Relaxed structures: amorphous Si36H27B21N16 at 2.413 g/cm³

A learned potential made each cell by melting and quenching, and DFT then relaxed it at 0 K.

A cell of the glass, at a fixed density (B26H34N20Si45), relaxed in r2SCAN+rVV10:
125
Lattice="10.8563 0 0 0 10.8563 0 0 0 10.8563" pbc="T T T"
H 10.72 1.554 0.109
Si 8.371 4.324 0.14
B 9.828 0.721 0.219
H 3.943 9.869 0.431
H 0.686 6.213 0.541
B 2.833 9.507 0.58
B 10.853 10.133 0.552
B 0.964 7.356 0.731
Si 3.441 4.632 0.878
Si 6.125 2.357 0.972
Si 6.358 7.682 1.027
H 7.805 7.39 1.106
B 1.586 10.591 1.129
Si 9.447 2.594 1.339
B 2.522 7.937 1.315
B 10.565 8.468 1.287
N 7.353 10.345 1.405
Si 2.191 1.535 1.493
H 9.485 8.031 1.463
H 3.414 7.211 1.603
H 8.274 5.062 1.664
H 4.916 2.619 1.792
Si 8.663 0.47 1.948
B 2.233 9.386 2.232
B 0.513 9.727 2.227
B 1.066 8.066 2.344
B 7.567 2.23 2.397
H 4.966 10.64 2.364
Si 1.796 4.851 2.462
Si 5.13 4.93 2.497
Si 0.564 2.919 2.566
N 5.843 8.295 2.574
Si 7.406 4.19 2.717
H 8.302 8.785 2.739
Si 6.22 9.988 2.714
H 2.962 9.668 3.129
Si 3.533 1.657 3.347
H 7.659 6.722 3.262
H 4.953 1.325 3.525
Si 5.221 6.966 3.529
Si 10.146 10.453 3.587
Si 3.463 3.901 3.774
Si 1.46 6.717 3.752
Si 8.416 7.883 3.868
N 6.871 10.704 4.198
Si 7.234 1.594 4.341
H 9.571 9.271 4.298
Si 8.312 4.651 4.753
Si 0.26 2.843 4.893
Si 3.418 7.289 4.866
Si 2.516 0.565 5.107
Si 6.281 5.647 5.144
N 0.524 6.113 5.144
Si 9.708 6.392 5.093
N 7.57 8.564 5.281
H 0.28 8.815 5.262
Si 0.243 0.575 5.413
B 7.159 9.915 5.384
H 4.764 0.037 5.601
Si 8.945 2.595 5.58
N 6.112 2.181 5.685
Si 3.041 9.319 5.851
Si 3.357 4.243 5.996
Si 5.516 3.719 6.186
Si 2.028 2.472 6.387
Si 5.601 0.786 6.532
B 3.237 6.162 6.524
N 6.303 6.606 6.603
Si 0.902 9.049 6.607
Si 1.32 6.227 6.68
N 9.165 6.9 6.702
Si 7.603 7.628 6.718
N 6.96 10.553 6.704
H 5.085 9.187 7.062
N 4.113 9.261 7.377
B 0.114 10.672 7.416
N 0.61 7.574 7.476
H 0.809 4.919 7.613
B 10.036 7.488 7.644
H 9.811 10.502 7.732
H 3.932 8.337 7.823
Si 9.282 2.599 7.87
N 5.83 4.224 7.872
Si 5.549 5.952 7.941
N 3.896 6.416 7.876
N 4.668 0.84 7.992
Si 0.585 1.762 7.995
B 7.284 10.039 8.012
H 2.494 10.745 8.112
N 7.369 8.564 8.202
B 3.943 10.46 8.327
H 9.254 3.999 8.409
B 1.408 10.807 8.794
H 6.236 2.315 8.856
B 1.113 5.175 8.881
B 6.167 3.581 9.069
H 1.629 1.118 9.233
H 0.142 5.791 9.231
Si 2.854 6.125 9.194
Si 9.179 8.261 9.239
N 7.384 10.838 9.183
N 6.233 6.621 9.321
B 6.536 8.009 9.339
H 0.554 2.756 9.374
Si 4.796 1.701 9.492
H 2.538 7.828 9.484
H 3.906 10.167 9.471
Si 8.548 1.207 9.576
H 10.795 8.044 9.561
B 1.319 3.692 9.722
H 9.133 9.605 9.754
H 8.669 7.257 10.176
H 7.641 2.107 10.332
B 1.412 9.935 10.309
Si 2.932 2.771 10.497
H 9.275 5.396 10.514
N 3.858 5.754 10.485
B 2.024 8.273 10.524
B 0.331 8.596 10.544
N 6.176 8.791 10.49
B 6.469 4.022 10.637
Si 6.601 10.44 10.691
N 5.564 0.96 10.83
H 0.727 3.883 10.78
Si 5.591 5.822 10.766

A cell of the glass, at a fixed density (B26H33N19Si44), relaxed in r2SCAN+rVV10:
122
Lattice="10.7717 0 0 0 10.7717 0 0 0 10.7717" pbc="T T T"
N 4.736 0.244 0.199
N 7.433 0.986 0.17
Si 6.993 4.095 0.212
Si 8.931 7.211 0.209
N 5.602 3.046 0.369
H 2.077 1.782 0.649
Si 9.74 9.973 0.603
Si 7.11 8.611 0.671
Si 10.236 3.264 0.809
H 3.209 3.716 0.909
Si 0.658 6.402 1.002
Si 8.89 1.342 1.054
H 5.745 8.29 1.189
Si 2.938 6.799 1.355
Si 1.92 8.848 1.524
B 4.287 0.374 1.557
Si 4.426 3.254 1.581
Si 1.241 2.261 1.779
N 7.384 4.602 1.765
H 5.662 6.529 1.833
B 9.685 6.542 1.875
N 4.229 1.666 2.207
Si 9.052 4.742 2.257
Si 8.823 8.412 2.263
H 1.918 3.374 2.47
H 6.119 10.361 2.51
Si 6.17 5.434 2.665
H 3.581 6.604 2.656
Si 3.555 9.734 2.789
N 4.803 4.328 2.879
Si 0.118 9.376 2.935
H 7.429 2.782 3.243
Si 8.364 1.636 3.317
Si 1.069 0.695 3.441
H 9.17 4.194 3.612
H 2.275 5.056 3.574
Si 6.659 0.154 3.77
H 5.106 7.711 3.814
N 2.783 0.206 3.902
Si 3.96 1.554 3.887
N 6.969 6.042 4.044
Si 3.532 4.468 4.069
B 4.275 8.501 4.142
Si 8.041 7.371 4.172
H 0.116 6.987 4.31
H 2.504 7.024 4.32
N 5.426 1.111 4.608
N 3.14 2.864 4.591
H 6.664 3.862 4.634
H 0.157 4.413 4.646
B 0.181 8.266 4.563
N 0.628 1.586 4.852
B 9.771 7.236 5.034
B 2.732 7.957 5.016
B 7.113 4.891 5.109
Si 9.701 1.734 5.264
Si 7.37 9.373 5.264
N 4.041 5.398 5.386
Si 2.863 10.234 5.532
B 1.379 8.864 5.628
Si 1.984 2.216 5.717
B 10.392 4.57 5.702
B 4.107 8.815 5.786
H 7.391 2.076 5.999
B 8.569 4.754 5.992
H 3.233 5.644 5.958
H 6.07 7 5.968
Si 5.946 1.824 6.084
B 9.718 6.083 6.214
Si 5.49 5.501 6.278
N 2.909 0.917 6.395
H 5.139 3.012 6.429
Si 10.223 8.712 6.382
Si 8.995 10.589 6.361
B 9.473 3.315 6.498
Si 5.833 8.39 6.567
H 1.542 6.022 6.673
B 0.471 5.535 6.922
Si 2.753 8.096 7.081
N 1.5 2.942 7.154
B 0.313 3.814 7.153
B 8.453 5.851 7.372
H 7.535 6.59 7.439
B 1.137 9.117 7.44
B 8.266 4.096 7.584
B 2.982 0.841 7.839
H 7.21 3.594 7.854
N 4.86 5.8 7.859
B 10.077 6.377 7.898
Si 5.678 0.459 7.955
B 9.748 3.52 8.242
B 10.527 8.018 8.218
B 1.874 2.189 8.346
N 4.08 0.047 8.381
H 3.154 2.081 8.415
Si 0.992 0.081 8.482
Si 9.427 0.584 8.536
B 0.061 4.896 8.493
B 6.177 8.584 8.549
H 9.58 8.78 8.483
H 4.926 3.321 8.595
Si 3.899 6.997 8.701
B 9.153 5.107 8.757
H 7.11 7.87 8.84
N 6.591 10.082 8.794
H 5.923 1.698 9.049
H 9.805 2.601 9.029
Si 4.947 4.684 9.165
N 4.891 8.297 9.353
H 1.557 2.513 9.451
H 6.811 6.008 9.523
Si 4.217 9.815 9.782
H 8.788 5.291 9.892
N 6.314 5.268 10.001
Si 7.812 10.318 10.01
Si 0.241 8.048 10.108
Si 0.867 4.696 10.237
H 2.876 9.417 10.183
H 8.027 3.304 10.333
Si 3.073 5.458 10.266
Si 5.889 1.474 10.615
Si 1.103 10.186 10.682

A cell of the glass, at a fixed density (B25H33N20Si44), relaxed in r2SCAN+rVV10:
122
Lattice="10.778 0 0 0 10.778 0 0 0 10.778" pbc="T T T"
B 1.212 0.492 0.148
Si 5.683 0.528 0.06
H 6.165 3.225 0.148
H 8.745 1.883 0.191
Si 2.308 5.092 0.311
Si 8.691 10.367 0.257
H 7.203 0.469 0.474
B 8.453 4.35 0.615
Si 7.996 8.298 0.844
H 0.936 10.331 0.815
B 3.408 10.36 0.843
H 0.919 1.567 0.852
Si 5.632 8.237 0.911
B 8.518 2.663 1.047
B 6.977 3.458 0.98
N 0.342 7.495 1.035
N 4.918 9.986 0.988
H 9.593 0.246 1.209
H 6.471 5.957 1.181
H 0.092 3.712 1.31
Si 3.249 3.243 1.415
B 7.174 5.081 1.592
B 9.726 3.751 1.659
Si 1.685 6.74 1.863
B 8.876 5.335 2.002
Si 9.66 7.201 2.003
B 2.919 0.047 2.332
H 6.744 1.284 2.31
B 7.333 2.311 2.279
Si 1.59 1.827 2.379
B 5.214 10.4 2.437
B 6.504 3.799 2.61
H 0.423 10.414 2.576
B 9.022 2.423 2.709
Si 2.505 8.749 2.844
H 9.7 1.497 2.99
H 1.068 5.999 2.995
N 4.135 0.325 3.061
H 3.217 6.419 3.081
B 1.457 10.651 3.113
Si 4.674 3.781 3.215
H 7.214 7.552 3.154
Si 5.76 7.869 3.191
H 4.007 8.672 3.224
B 7.604 4.962 3.297
H 7.581 9.908 3.289
H 9.468 10.268 3.267
B 6.467 10.277 3.451
Si 9.435 4.198 3.61
H 2.468 4.41 3.645
B 7.649 3.184 3.777
Si 4.462 6.042 3.866
H 7.3 5.744 4.135
Si 1.49 3.457 4.252
Si 10.325 7.259 4.284
B 9.469 10.284 4.459
N 6.121 0.305 4.631
Si 4.483 0.972 4.599
N 4.548 2.706 4.641
Si 1.721 7.874 4.849
H 10.645 9.996 4.798
H 6.447 8.177 4.981
Si 1.287 10.749 5.009
N 9.052 0.744 5.196
Si 10.759 5.117 5.166
N 7.199 2.76 5.259
Si 7.399 0.949 5.545
Si 8.967 8.645 5.495
N 4.168 6.029 5.573
N 3.114 0.668 5.719
H 4.056 9.368 5.693
H 7.885 3.245 5.857
Si 5.552 3.348 5.922
N 0.591 1.221 5.965
B 9.955 1.497 6.003
B 7.16 8.143 5.986
N 1.75 9.335 5.96
Si 2.076 2.135 6.098
Si 2.536 5.981 6.104
B 5.262 5.262 6.319
H 6.186 8.904 6.404
B 3.229 9.921 6.396
Si 7.045 6.241 6.645
Si 9.173 5.096 6.863
N 9.77 9.069 7.017
N 7.067 0.342 7.082
Si 0.648 9.059 7.331
B 6.88 9.575 7.295
Si 9.412 2.84 7.445
N 5.388 2.505 7.465
Si 2.319 3.97 7.53
H 4.93 5.182 7.489
H 8.033 2.558 7.909
Si 1.483 7.004 7.915
N 3.571 9.709 7.871
Si 6.358 1.301 8.266
Si 8.603 9.204 8.299
Si 5.227 9.387 8.385
N 1.004 10.34 8.398
Si 4.235 3.243 8.564
H 0.841 1.913 8.681
Si 10.338 6.001 8.684
Si 6.878 6.103 8.909
B 10.618 2.555 8.994
N 5.607 0.064 9.24
Si 2.456 9.869 9.155
H 6.779 4.698 9.338
Si 10.754 0.553 9.372
H 7.041 2.008 9.376
Si 0.838 4.236 9.399
N 9.16 10.568 9.396
H 4.787 4.286 9.469
Si 8.665 7.307 9.634
Si 5.141 7.417 9.603
Si 2.918 6.948 9.737
H 10.097 2.192 10.022
H 10.694 8.906 10.15
H 8.744 4.645 10.287
N 2.19 8.51 10.307
N 2.761 0.321 10.443
Si 3.845 1.881 10.451
B 0.762 8.348 10.763

A cell of the glass, at a fixed density (B26H33N19Si44), relaxed in r2SCAN+rVV10:
122
Lattice="10.7717 0 0 0 10.7717 0 0 0 10.7717" pbc="T T T"
Si 4.502 3.171 0.005
H 3.126 0.545 0.083
B 7.446 4.948 0.095
B 10.078 1.714 0.348
Si 7.126 0.385 0.513
N 6.393 5.855 0.541
H 1.68 7.243 0.475
B 2.53 9.75 0.5
N 5.526 10.586 0.495
N 7.63 3.61 0.702
B 0.941 1.068 0.923
Si 7.302 7.275 0.871
H 9.474 8.92 0.863
Si 5.031 9.007 0.888
N 1.275 10.371 0.933
H 1.218 4.937 0.967
Si 9.461 3.443 1.104
N 10.238 8.376 1.316
N 3.448 9.214 1.52
H 4.264 6.513 1.591
N 6.395 8.434 1.737
H 1.296 1.703 1.876
N 8.488 6.741 2.032
N 7.715 0.714 2.077
H 2.414 3.33 2.136
B 9.822 7.169 2.073
Si 4.644 3.516 2.229
Si 0.486 9.585 2.185
Si 9.415 1.191 2.296
H 4.065 0.923 2.373
Si 7.16 3.68 2.433
Si 1.469 4.47 2.374
H 10.677 6.628 2.688
Si 4.137 5.691 2.812
B 2.989 8.758 2.761
N 10.142 10.548 3.045
B 6.633 0.844 3.055
N 2.416 5.683 3.147
N 1.597 8.733 3.147
B 4.427 1.727 3.171
B 9.263 3.075 3.167
Si 8.022 5.579 3.253
B 5.986 2.456 3.39
Si 6.636 8.816 3.398
H 3.793 8.335 3.539
H 8.207 8.978 3.543
B 0.039 3.795 3.561
H 1.498 1.412 3.728
N 6.208 10.447 3.753
H 2.458 0.037 4.085
H 10.617 4.938 4.183
H 7.151 6.545 4.183
H 3.963 1.66 4.27
B 9.342 4.562 4.329
H 6.717 4.589 4.416
Si 9.404 9.761 4.414
B 4.833 6.311 4.54
B 1.282 8.236 4.482
B 6.154 7.363 4.617
Si 1.167 2.483 4.68
B 6.395 3.42 4.72
Si 2.161 6.39 4.679
H 9.893 7.074 4.914
H 3.774 6.734 5.145
B 10.362 8.163 5.07
Si 8.233 2.982 5.249
Si 3.177 10.202 5.2
Si 5.378 10.632 5.274
Si 5.001 4.563 5.509
H 5.659 1.243 5.723
Si 8.788 0.786 5.824
Si 2.963 3.48 5.785
B 2.386 8.467 5.865
H 8.047 8.857 6.025
B 0.713 8.965 6.033
H 0.594 10.161 6.015
B 9.028 4.79 6.079
H 6.006 9.702 6.224
Si 1.359 5.058 6.316
Si 7.186 7.651 6.276
H 3.407 8.145 6.409
Si 0.043 1.677 6.584
B 8.108 5.986 6.871
B 10.379 8.089 6.957
Si 3.077 0.408 7.24
H 10.192 6.936 7.208
Si 10.273 3.831 7.288
Si 6.388 4.929 7.366
H 6.294 8.131 7.371
B 1.389 8.246 7.402
H 9.67 8.861 7.539
Si 7.555 0.825 7.787
Si 3.628 2.577 7.796
Si 2 6.457 8.007
Si 5.166 0.785 8.187
Si 7.456 3.054 8.163
H 3.458 6.2 8.162
H 4.003 8.324 8.259
H 7.954 9.298 8.419
H 8.971 3.346 8.475
Si 1.849 9.741 8.54
Si 0.422 0.751 8.674
N 6.041 5.958 8.712
Si 7.752 6.436 8.815
Si 0.866 4.684 9.038
B 3.88 8.503 9.431
Si 9.094 0.693 9.631
H 0.083 8.233 9.576
B 7.993 9.079 9.595
Si 2.407 3.087 9.721
N 2.784 9.287 9.914
N 8.472 5.326 9.959
N 7.838 7.763 10.036
Si 5.181 6.268 10.128
B 0.89 1.907 10.223
Si 6.739 2.559 10.296
H 3.917 5.544 10.299
N 4.856 7.954 10.323
Si 4.495 0.907 10.424
N 8.283 10.143 10.512
Si 10.085 5.262 10.604
Si 0.295 7.376 10.762

A cell of the glass, at a fixed density (B26H32N20Si44), relaxed in r2SCAN+rVV10:
122
Lattice="10.7974 0 0 0 10.7974 0 0 0 10.7974" pbc="T T T"
H 5.45 6.18 0.093
H 4.157 4.282 0.243
N 1.816 6.983 0.171
Si 4.816 1.255 0.271
N 2.132 10.269 0.315
Si 1.281 3.144 0.368
N 6.389 1.913 0.647
Si 0.502 5.969 0.619
H 9.08 8.759 0.674
Si 6.374 5.681 1.138
N 7.927 6.443 1.076
N 3.943 8.384 1.106
N 6.555 9.149 1.081
H 0.89 2.009 1.228
N 10.715 10.724 1.23
H 9.555 3.876 1.281
N 1.116 4.569 1.316
H 4.116 0.858 1.503
H 10.485 6.775 1.508
Si 2.609 7.464 1.627
Si 6.486 3.349 1.683
Si 9.14 0.467 1.753
Si 8.15 9.127 1.77
Si 1.376 10.116 1.836
Si 5.364 8.399 2.017
H 3.875 3.834 2.065
B 8.284 7.123 2.391
H 4.631 2.176 2.508
Si 8.748 3.688 2.519
N 1.504 8.554 2.477
N 2.996 6.095 2.602
N 5.77 6.662 2.612
H 2.212 0.487 2.716
B 4.778 3.395 2.716
H 9.448 7.284 2.659
H 5.409 0.041 2.91
Si 1.659 4.926 2.901
H 0.639 5.976 3.261
H 5.232 8.943 3.342
B 6.972 7.118 3.519
Si 4.4 5.941 3.575
B 3.004 0.757 3.712
B 4.732 0.391 3.812
B 4.175 2.086 3.777
Si 8.584 5.598 3.825
Si 9.326 1.054 3.939
Si 0.749 8.14 4.016
B 4.981 4.133 4.241
Si 10.32 3.095 4.252
B 1.518 3.563 4.307
H 3.314 9.176 4.454
B 2.59 2.232 4.613
Si 7.36 2.041 4.678
Si 9.931 9.753 4.731
N 4.16 7.122 4.799
N 6.819 7.727 4.835
B 3.573 10.279 4.752
B 5.445 1.545 4.864
Si 6.863 4.438 5.006
Si 2.494 7.182 5.218
B 2.289 0.568 5.256
Si 9.978 6.775 5.333
H 1.18 0.187 5.413
B 4.179 2.694 5.372
B 5.097 10.784 5.504
Si 8.267 8.378 5.626
Si 1.77 4.978 5.78
H 5.971 10.041 5.792
Si 5.491 7.283 5.875
H 9.975 5.516 6.19
B 2.945 1.762 6.316
Si 8.978 3.571 6.285
Si 4.055 4.507 6.304
B 3.621 0.167 6.397
B 4.839 1.502 6.514
N 2.388 8.065 6.674
B 5.768 5.481 6.756
Si 7.731 1.563 6.899
Si 10.316 9.612 7.039
B 7.432 4.749 7.057
Si 0.771 7.761 7.153
H 8.028 5.745 7.333
N 5.123 8.145 7.293
Si 0.212 4.14 7.378
B 8.425 8.935 7.482
H 3.408 10.322 7.473
Si 1.541 2.273 7.642
Si 3.578 8.601 7.687
B 5.93 2.096 7.785
B 7.643 3.224 8.045
H 9.764 6.216 8.023
B 5.349 6.754 8.072
Si 5.747 4.086 8.2
H 8.279 8.099 8.318
Si 8.394 10.7 8.286
Si 3.044 3.83 8.432
Si 0.047 0.618 8.453
H 4.315 6.34 8.575
N 0.979 6.973 8.66
H 5.878 1.512 8.825
B 10.688 6.023 8.772
H 2.371 5.069 8.913
H 6.242 6.813 8.856
N 2.98 8.489 9.273
H 6.35 8.571 9.334
H 7.761 5.869 9.384
B 8.421 3.071 9.59
Si 10.311 3.721 9.646
H 5.798 4.599 9.578
B 1.952 7.46 9.622
N 7.655 10.786 9.843
H 9.197 7.756 9.975
N 10.227 5.515 10.133
H 0.041 8.934 10.121
Si 6.382 9.704 10.243
N 4.832 10.511 10.21
Si 8.679 6.443 10.35
H 8.015 3.943 10.353
Si 0.513 10.312 10.393
Si 3.526 3.069 10.473
Si 3.534 9.457 10.595
Si 7.931 1.487 10.723

A cell of the glass, at a fixed density (B26H34N20Si45), relaxed in r2SCAN+rVV10:
125
Lattice="10.8563 0 0 0 10.8563 0 0 0 10.8563" pbc="T T T"
B 7.287 6.24 0.061
B 7.715 4.578 0.238
B 5.718 6.878 0.262
Si 8.357 9.506 0.354
Si 3.725 2.793 0.472
B 4.462 5.67 0.479
Si 1.322 9.252 0.479
H 0.207 10.231 0.458
H 9.092 8.229 0.575
B 6.701 3.256 0.915
B 5.141 4.088 0.916
Si 0.022 3.281 0.981
H 9.123 6.396 1.197
Si 9.307 0.517 1.431
B 8.156 5.733 1.46
Si 4.106 9.658 1.55
Si 6.459 10.218 1.499
H 2.386 6.773 1.583
B 4.882 6.805 1.747
B 6.678 6.882 1.821
B 7.785 4.134 1.949
H 1.459 8.775 1.902
Si 7.242 1.589 2.019
H 4.191 7.82 2.048
Si 10.126 5.212 2.148
N 0.143 6.724 2.093
H 1.597 4.322 2.245
B 4.456 5.147 2.165
H 7.083 7.935 2.158
H 10.364 9.3 2.287
B 1.562 6.731 2.428
H 8.633 3.501 2.516
Si 0.445 1.254 2.616
Si 3.646 1.834 2.572
B 5.944 4.293 2.621
H 3.458 4.866 2.734
H 8.733 7.644 2.825
B 7.229 5.482 2.867
Si 10.141 7.996 2.911
B 5.635 6.02 3.066
Si 2.495 10.734 3.093
Si 1.905 3.19 3.173
H 5.806 3.468 3.467
Si 7.34 9.774 3.657
N 1.857 6.553 3.833
N 10.263 4.887 3.862
H 7.849 5.562 3.86
Si 8.138 1.049 4.106
H 5.384 6.424 4.162
H 3.823 8.293 4.361
H 7.872 3.573 4.502
Si 4.621 1.349 4.586
Si 0.895 5.346 4.637
N 10.347 8.287 4.607
N 1.885 3.94 4.721
H 7.31 7.068 4.667
Si 10.394 1.409 4.838
Si 9.132 4.149 4.965
Si 2.82 7.43 5.004
Si 5.482 10.122 4.966
Si 8.834 8.953 5.226
Si 2.287 0.223 5.535
N 3.229 1.727 5.615
N 10.011 2.856 5.713
N 0.573 0.367 5.831
Si 0.702 8.04 5.803
Si 6.701 1.297 5.898
H 9.074 10.281 5.875
Si 2.959 3.396 5.967
N 4.582 4.125 5.998
Si 7.562 6.585 6.02
N 8.807 5.36 6.168
B 4.724 5.548 6.175
N 3.433 6.314 6.187
N 0.66 6.139 6.251
N 6.001 6.131 6.646
N 8.37 7.995 6.586
H 5.107 8.134 6.692
B 5.126 9.314 6.719
Si 5.762 3.171 6.844
B 0.094 10.473 7.012
N 0.092 9.019 7.123
Si 10.108 5.573 7.282
Si 2.203 5.732 7.259
Si 9.607 2.82 7.422
N 2.268 4.041 7.39
Si 3.412 9.992 7.374
Si 6.47 10.407 7.65
H 0.943 2.278 7.94
B 5.757 6.768 7.914
Si 9.478 8.337 7.888
H 2.43 1.663 8.028
N 10.608 4.136 8.033
Si 7.576 3.677 8.106
Si 5.025 1.49 8.218
B 1.118 3.472 8.188
Si 10.013 0.778 8.42
B 3.223 0.881 8.387
H 4.695 6.661 8.428
H 7.792 5.077 8.506
N 9.904 6.782 8.474
H 6.642 7.335 8.474
N 1.831 6.42 8.737
Si 8.388 10.053 8.958
H 4.503 8.674 9.056
H 1.345 10.449 9.149
B 3.342 8.832 9.227
B 2.542 10.402 9.224
H 5.74 4.877 9.371
B 2.167 7.682 9.374
Si 0.316 6.558 9.626
Si 6.176 0.412 9.931
Si 7.373 2.402 10.036
H 7.918 6.812 10.093
Si 3.904 0.767 10.321
Si 1.659 3.067 10.273
N 1.007 7.968 10.257
H 1.385 1.582 10.396
H 8.651 4.371 10.378
Si 9.595 1.853 10.478
B 5.942 5.189 10.509
H 10.831 5.469 10.546
H 5.562 7.864 10.477
H 3.457 5.693 10.701
B 3.119 9.795 10.756
